Relaxed crystal structures

NiSi2 (Fm-3m), relaxed in PBE:
{"group": "Fm-3m", "cell": {"a": 5.446}, "sites": [["Ni", "4a", 0, 0, 0], ["Si", "8c", 0.25, 0.25, 0.25]]}

NiBe2B (Pnma), relaxed in PBE:
{"group": "Pnma", "cell": {"a": 5.521, "b": 5.925, "c": 3.887}, "sites": [["Ni", "4c", 0.0251, 0.25, 0.9019], ["Be", "8d", 0.1702, 0.0602, 0.3884], ["B", "4c", 0.873, 0.25, 0.4149]]}

NiBeB2 (Amm2), relaxed in PBE:
{"group": "Amm2", "cell": {"a": 2.957, "b": 2.853, "c": 7.368}, "sites": [["Ni", "2a", 0, 0, 0.154], ["B", "2a", 0, 0, 0.4384], ["B", "2b", 0.5, 0, 0.5488], ["Be", "2b", 0.5, 0, 0.8445]]}

NiBe2B2 (Pnnm), relaxed in PBE:
{"group": "Pnnm", "cell": {"a": 4.299, "b": 5.687, "c": 3.358}, "sites": [["Ni", "2a", 0, 0, 0], ["Be", "4g", 0.1979, 0.647, 0], ["B", "4g", 0.264, 0.3229, 0]]}

NiBe2B2 (Pmmn), relaxed in PBE:
{"group": "Pmmn", "origin": 1, "cell": {"a": 4.584, "b": 3.177, "c": 5.805}, "sites": [["Ni", "2a", 0, 0, 0.7612], ["B", "4f", 0.197, 0, 0.072], ["Be", "4f", 0.2296, 0, 0.3924]]}

NiBe2B2 (P4/mbm), relaxed in PBE:
{"group": "P4/mbm", "cell": {"a": 5.145, "c": 2.918}, "sites": [["Ni", "2a", 0, 0, 0], ["Be", "4h", 0.1737, 0.6737, 0.5], ["B", "4g", 0.3869, 0.8869, 0]]}

Ni3Be4B3 (P63mc), relaxed in PBE:
{"group": "P6_3mc", "cell": {"a": 6.171, "c": 4.987}, "sites": [["Ni", "6c", 0.4684, 0.5316, 0.305], ["Be", "6c", 0.125, 0.875, 0.0147], ["Be", "2b", "1/3", "2/3", 0.9565], ["B", "6c", 0.2254, 0.7746, 0.6243]]}

Ni3Be4B3 (P63mc), relaxed in PBE:
{"group": "P6_3mc", "cell": {"a": 6.687, "c": 4.088}, "sites": [["Be", "6c", 0.491, 0.509, 0.318], ["Ni", "6c", 0.1459, 0.8541, 0.084], ["Be", "2b", "1/3", "2/3", 0.9612], ["B", "6c", 0.2066, 0.7934, 0.5956]]}

NiBeB (F-43m), relaxed in PBE:
{"group": "F-43m", "cell": {"a": 4.726}, "sites": [["Ni", "4a", 0, 0, 0], ["Be", "4b", 0.5, 0.5, 0.5], ["B", "4c", 0.25, 0.25, 0.25]]}

Ni2Be3B2 (C2/c), relaxed in PBE:
{"group": "C2/c", "cell": {"a": 10.029, "b": 3.893, "c": 5.697, "beta": 99.48}, "sites": [["Ni", "8f", 0.1075, 0.1594, 0.4289], ["Be", "8f", 0.2157, 0.6379, 0.3181], ["Be", "4e", 0, 0.6729, 0.25], ["B", "8f", 0.0985, 0.3342, 0.0767]]}

Ni2Be2B3 (C2/c), relaxed in PBE:
{"group": "C2/c", "cell": {"a": 9.833, "b": 3.887, "c": 5.761, "beta": 103.85}, "sites": [["Ni", "8f", 0.1163, 0.1251, 0.409], ["Be", "8f", 0.2145, 0.6377, 0.3104], ["B", "4e", 0, 0.6037, 0.25], ["B", "8f", 0.0839, 0.3624, 0.0521]]}

Co3Be4B3 (P63mc), relaxed in PBE:
{"group": "P6_3mc", "cell": {"a": 6.152, "c": 4.898}, "sites": [["Co", "6c", 0.472, 0.528, 0.305], ["Be", "6c", 0.1312, 0.8688, 0.011], ["Be", "2b", "1/3", "2/3", 0.962], ["B", "6c", 0.2166, 0.7834, 0.6165]]}

CoNi2Be4B3 (Cmc21), relaxed in PBE:
{"group": "Cmc2_1", "cell": {"a": 6.138, "b": 10.689, "c": 4.971}, "sites": [["Co", "4a", 0, 0.4698, 0.305], ["Ni", "8b", 0.7031, 0.7653, 0.3], ["Be", "4a", 0, 0.1265, 0.0031], ["Be", "8b", 0.1918, 0.9373, 0.0145], ["Be", "4a", 0, 0.3347, 0.9546], ["B", "4a", 0, 0.2207, 0.6174], ["B", "8b", 0.3371, 0.8897, 0.6195]]}
